Relaxed point defects in TaW3 (Immm)

Each is one defect in a periodic cell, named by the atoms that it adds and removes. Nearby atoms may have rearranged, and its site needn't be the most stable one. Unless it was free, the lattice is the bulk crystal's, which may come from another functional.

One Ta vacancy (Ta11W36), relaxed in r2SCAN:
47
Lattice="3.1957 9.0323 0 9.587 0 0 0 4.5162 -9.0516" pbc="T T T"
W 4.779 11.319 -9.05
W 4.803 6.775 -9.049
Ta 3.159 8.968 -9.05
Ta 9.621 8.976 -9.048
W 7.984 11.29 -9.05
Ta 9.577 13.542 -9.048
W 9.619 6.773 -6.86
W 1.578 4.528 -6.777
W 4.78 4.53 -6.764
W 7.999 4.517 -6.78
W 3.178 6.775 -6.841
W 6.398 6.772 -6.816
W 4.788 9.029 -6.767
W 8 9.015 -6.767
W 3.196 11.283 -6.826
W 6.388 11.296 -6.831
W 9.585 11.292 -6.827
W 11.184 9.021 -6.749
Ta 1.598 2.264 -4.528
W 3.199 4.519 -4.527
W 6.391 4.517 -4.522
W 9.582 4.515 -4.532
Ta 4.791 6.784 -4.51
Ta 7.993 6.769 -4.521
Ta 11.182 6.77 -4.524
W 3.195 9.033 -4.516
W 6.392 9.037 -4.532
W 9.584 9.028 -4.52
Ta 7.985 11.292 -4.534
Ta 11.188 11.284 -4.531
W 1.596 4.508 -2.301
W 4.788 4.513 -2.282
W 7.998 4.499 -2.281
W 4.774 9.048 -2.274
W 7.973 9.043 -2.285
W 11.195 9.034 -2.27
W 3.176 2.261 -2.205
W 6.397 2.254 -2.233
W 9.617 2.261 -2.194
W 3.195 6.769 -2.222
W 6.389 6.781 -2.219
W 9.586 6.775 -2.223
W 9.589 0.015 0.001
Ta 3.146 0.073 -0.001
W 8.011 2.227 0
Ta 6.394 4.52 -0.002
W 11.197 6.771 0

One W vacancy (Ta12W35), relaxed in r2SCAN:
47
Lattice="3.1957 9.0323 0 9.587 0 0 0 4.5162 -9.0516" pbc="T T T"
W 4.789 11.309 -9.051
W 4.798 6.775 -9.05
Ta 9.623 8.972 -9.049
Ta 9.588 13.544 -9.049
W 9.611 6.773 -6.851
W 4.785 4.529 -6.766
W 7.996 4.521 -6.768
W 3.173 6.773 -6.847
W 6.392 6.776 -6.815
W 4.786 9.027 -6.767
W 8 9.022 -6.766
W 3.197 11.29 -6.834
W 6.393 11.291 -6.829
W 9.586 11.29 -6.829
W 1.6 4.524 -6.748
W 11.184 9.022 -6.747
Ta 1.599 2.262 -4.53
W 3.2 4.518 -4.524
W 6.391 4.516 -4.526
W 9.583 4.515 -4.528
Ta 4.791 6.779 -4.516
Ta 7.992 6.773 -4.518
Ta 11.183 6.771 -4.522
W 3.196 9.032 -4.526
W 6.394 9.035 -4.533
W 9.584 9.029 -4.519
Ta 7.986 11.292 -4.533
Ta 11.187 11.286 -4.535
W 1.596 4.508 -2.304
W 4.786 4.511 -2.283
W 7.997 4.504 -2.286
W 4.794 9.043 -2.305
W 7.978 9.043 -2.286
W 11.192 9.038 -2.285
W 3.171 2.259 -2.201
W 6.391 2.256 -2.237
W 9.61 2.259 -2.205
W 3.195 6.775 -2.218
W 6.392 6.775 -2.223
W 9.586 6.773 -2.222
Ta 0.036 0.061 -0.001
Ta 3.16 0.061 -0.002
W 7.985 2.258 -0.002
Ta 3.16 4.455 0.001
Ta 6.391 4.52 -0.003
W 7.989 6.774 0
W 11.189 6.755 -0.001

One interstitial H atom (HTa2W6), relaxed in r2SCAN with the lattice free:
9
Lattice="-3.2221 -4.5515 0.0017 -9.6661 -4.5515 -0.0003 14.4977 6.83 -4.5533" pbc="T T T"
W 9.672 4.55 -4.55
H 0 -2.877 -3.909
W 1.607 -0.011 -2.309
W 4.844 -0.011 -2.304
W -3.221 -2.281 -2.247
W 0.008 -2.262 -2.203
Ta -9.622 -4.547 -0.018
Ta -6.481 -4.547 -0.021
W -1.611 -2.313 -0.016

One interstitial B atom (BTa16W48), relaxed in r2SCAN with the lattice free:
65
Lattice="6.4573 9.0234 0 6.4573 -9.0234 0 -6.4573 0 -9.0505" pbc="T T T"
Ta 3.215 -4.514 -9.047
Ta -6.437 -0.019 -9.047
Ta 3.215 -0.019 -9.047
Ta 0.02 4.51 -9.047
W -1.611 6.757 -9.039
W 0.001 -6.791 -6.821
W 1.558 -4.567 -6.758
W 4.846 -4.495 -6.76
W -3.165 -2.266 -6.827
W -0.058 -2.266 -6.827
W 2.853 -2.266 -6.823
B 4.846 -2.266 -6.835
W -4.781 0.035 -6.758
W -1.611 0.01 -6.757
W 1.558 0.035 -6.758
W 4.846 -0.038 -6.76
W 3.233 2.233 -6.821
W -3.224 2.258 -6.821
W 0.001 2.258 -6.821
W 1.676 4.456 -6.758
W 4.846 4.481 -6.757
W 0.382 6.757 -6.823
Ta 4.846 -2.266 -4.565
Ta 4.846 -6.758 -4.527
W 3.21 -4.515 -4.53
Ta 1.558 -2.266 -4.479
W -3.209 0.002 -4.514
W -0.014 0.002 -4.514
W 3.21 -0.017 -4.53
W 6.482 -0.017 -4.53
Ta 1.617 2.245 -4.519
Ta 4.846 2.225 -4.527
Ta 8.075 2.245 -4.519
W 0.024 4.508 -4.53
W 3.248 4.489 -4.514
W 6.444 4.489 -4.514
Ta 1.677 6.757 -4.479
Ta 4.846 6.757 -4.508
W 1.618 -4.529 -2.294
W 4.846 -4.519 -2.315
W -1.611 -0.012 -2.28
W 1.618 -0.004 -2.294
W 4.846 -0.014 -2.315
W 8.074 -0.004 -2.294
W 1.617 4.495 -2.294
W 4.846 4.503 -2.28
W 6.458 -6.779 -2.23
W 3.237 -2.266 -2.249
W 6.455 -2.266 -2.249
W 9.689 -2.266 -2.229
W 3.234 2.247 -2.23
W 6.458 2.247 -2.23
W 9.691 2.244 -2.23
W 6.46 6.757 -2.229
W 1.676 -2.266 -0.056
W 8.016 -2.266 -0.056
Ta 3.248 -4.535 -0.013
Ta 6.444 -4.535 -0.013
W 4.846 -2.266 -0.027
Ta 3.248 0.002 -0.013
Ta 6.444 0.002 -0.013
W 1.617 2.245 -0.002
W 8.075 2.245 -0.002
W 11.303 2.228 0
W 4.846 2.263 0

One interstitial C atom (CTa16W48), relaxed in r2SCAN with the lattice free:
65
Lattice="6.3921 9.0661 -0.0426 6.392 -9.0661 0.0426 -6.392 0.0427 -9.0869" pbc="T T T"
W -1.611 -2.216 -9.071
W 1.615 -2.216 -9.071
Ta -3.203 0.043 -9.086
Ta 0.002 0.037 -9.073
Ta 3.206 0.043 -9.086
W -1.586 6.849 -9.113
W 1.59 6.849 -9.113
W 0.002 -6.53 -7.042
W -3.199 2.312 -6.879
W 0.002 2.293 -6.862
W 3.202 2.312 -6.879
W 0.002 6.814 -6.862
W 4.797 -4.508 -6.769
W -1.623 -4.447 -6.781
W 1.627 -4.447 -6.781
W -3.201 -2.232 -6.837
W 0.002 -2.217 -6.842
W 3.205 -2.232 -6.837
W -1.611 0.037 -6.781
W 1.615 0.037 -6.781
W 4.82 0.034 -6.77
W 7.968 0.034 -6.77
W 1.598 4.558 -6.811
C 6.394 1.147 -5.727
W 0.002 0.023 -4.551
Ta -1.612 2.279 -4.566
Ta 1.615 2.279 -4.566
Ta 4.823 2.263 -4.578
Ta 7.964 2.263 -4.578
W 0.002 4.53 -4.572
W 3.209 4.542 -4.573
Ta 1.631 6.763 -4.564
W 3.191 9.067 -4.577
W 0.002 -4.501 -4.54
W 3.187 -4.524 -4.531
Ta 4.764 -2.303 -4.521
Ta -1.591 -2.243 -4.533
Ta 1.594 -2.243 -4.533
W 3.204 0.001 -4.534
W 6.394 -0.19 -4.305
W 1.59 -4.534 -2.296
W 4.78 -4.534 -2.299
W -1.594 0.008 -2.31
W 1.597 0.008 -2.31
W 0.002 2.276 -2.277
W 3.208 2.271 -2.265
W 9.58 2.27 -2.265
W 1.615 4.532 -2.341
W 4.805 4.532 -2.338
W 6.394 6.808 -2.271
W 3.183 -2.266 -2.223
W 6.394 -2.296 -2.204
W 9.605 -2.266 -2.223
W 4.767 -0.009 -2.25
W 8.021 -0.009 -2.25
W 6.394 2.26 -2.243
W 1.626 2.282 -0.073
Ta 6.394 -9.048 0.028
W 4.769 -6.784 -0.03
Ta 3.183 -4.524 0.005
Ta 6.394 -4.498 -0.024
W 4.799 2.266 -0.012
W 7.988 2.266 -0.012
Ta 3.213 4.542 -0.037
Ta 6.394 4.533 -0.027

One interstitial S atom (STa16W48), relaxed in r2SCAN with the lattice free:
65
Lattice="6.4084 9.1034 0.0532 6.4084 -9.1034 -0.0532 -6.4084 -0.0533 -9.1239" pbc="T T T"
W -1.588 -2.339 -9.133
W 1.604 -2.339 -9.133
Ta 0.008 -0.055 -9.1
W -1.612 2.204 -9.099
W 1.628 2.204 -9.099
W 0.008 6.391 -7.171
W 0.008 -6.833 -6.891
W -3.19 -2.342 -6.913
W 0.008 -2.318 -6.891
W 3.205 -2.342 -6.913
W -3.197 2.231 -6.857
W 0.008 2.202 -6.863
W 3.212 2.231 -6.857
W 1.606 -4.591 -6.843
W -1.594 -0.055 -6.8
W 1.609 -0.055 -6.8
W -4.725 0.027 -6.846
W 4.74 0.027 -6.846
W -1.638 4.419 -6.806
W 1.653 4.419 -6.806
W 4.818 4.513 -6.79
S 6.416 -1.14 -5.795
W 3.221 -9.108 -4.591
Ta 1.649 -6.785 -4.576
W 0.008 -4.555 -4.592
W 3.217 -4.577 -4.59
Ta -1.601 -2.299 -4.587
Ta 1.616 -2.299 -4.587
W 0.008 -0.035 -4.564
Ta 4.773 -2.325 -4.546
W 3.203 -0.004 -4.538
Ta -1.585 2.238 -4.541
Ta 1.6 2.238 -4.541
Ta 4.774 2.318 -4.523
W 0.008 4.495 -4.548
W 3.206 4.526 -4.537
Ta 1.65 6.779 -4.493
W 6.416 0.264 -4.182
W 1.628 -4.561 -2.356
W 3.232 -6.835 -2.275
W 6.416 -6.846 -2.283
W 4.827 -4.567 -2.344
W 0.008 -2.299 -2.294
W 3.217 -2.293 -2.27
W 9.615 -2.293 -2.27
W -1.588 -0.019 -2.313
W 1.603 -0.019 -2.313
W 1.597 4.536 -2.291
W 4.796 4.542 -2.303
W 6.416 -2.285 -2.236
W 4.768 0.005 -2.223
W 8.064 0.005 -2.223
W 3.191 2.269 -2.222
W 6.416 2.311 -2.194
W 1.648 -2.309 -0.097
W 4.829 -6.834 -0.041
W 8.003 -6.834 -0.041
Ta 3.232 -4.575 -0.044
Ta 6.416 -4.559 -0.029
Ta 0.008 -0.03 -0.019
Ta 3.208 -0.005 0
Ta 9.624 -0.005 0
Ta 3.191 4.529 0.009
Ta 6.416 4.484 -0.038
W 4.775 6.795 -0.044

One interstitial Co atom (CoTa16W48), relaxed in r2SCAN with the lattice free:
65
Lattice="6.4504 9.0041 0 6.4505 -9.004 0 -6.4504 0 -9.1525" pbc="T T T"
W -1.598 -6.76 -9.151
W -1.599 2.288 -9.151
Ta 3.241 -4.463 -9.148
Ta -6.438 -0.01 -9.148
Ta 3.241 -0.01 -9.148
W -4.824 2.266 -9.146
W 1.627 2.266 -9.146
Ta 0.013 4.541 -9.148
Co 4.852 -2.236 -7.762
W 0.011 -6.743 -6.895
W -3.163 -2.236 -6.91
W -0.034 -2.236 -6.91
W -3.208 2.27 -6.895
W 0.011 2.27 -6.895
W 3.242 2.261 -6.895
W 1.58 -4.519 -6.825
W 4.852 -4.545 -6.777
W -4.777 0.046 -6.825
W -1.599 0.031 -6.841
W 1.58 0.046 -6.825
W 4.852 0.073 -6.777
W 1.673 4.485 -6.825
W 4.852 4.5 -6.841
W 2.931 -2.236 -6.735
W 0.323 6.768 -6.735
Ta 1.627 -6.738 -4.571
Ta 4.852 -6.735 -4.57
W 0.004 -4.509 -4.584
W 3.234 -4.497 -4.563
Ta -1.598 -2.236 -4.617
Ta 4.852 -2.236 -4.581
W -3.201 0.036 -4.584
W 0.004 0.036 -4.584
W 3.234 0.024 -4.563
W 6.47 0.024 -4.563
Ta 1.627 2.266 -4.571
Ta 4.852 2.262 -4.57
W 0.02 4.507 -4.563
W 3.249 4.495 -4.584
Ta 1.596 -2.236 -4.54
Ta 1.657 6.768 -4.54
W 0.134 -2.236 -2.421
W 9.57 -2.236 -2.421
W -1.599 0.06 -2.363
W 4.852 4.472 -2.363
W 1.643 -4.514 -2.314
W 4.852 -4.492 -2.325
W 3.256 -2.236 -2.258
W 6.448 -2.236 -2.258
W 1.643 0.041 -2.314
W 4.852 0.019 -2.325
W 8.06 0.041 -2.314
W 1.61 4.491 -2.314
W 6.467 -6.739 -2.247
W 3.237 2.266 -2.247
W 6.467 2.266 -2.247
W 9.687 2.265 -2.247
W 4.852 6.768 -0.685
Ta 3.246 -4.492 -0.004
Ta 6.458 -4.492 -0.004
W 1.654 -2.236 -0.012
W 4.852 -2.236 -0.013
W 8.05 -2.236 -0.012
Ta 3.246 0.019 -0.004
Ta 6.458 0.019 -0.004
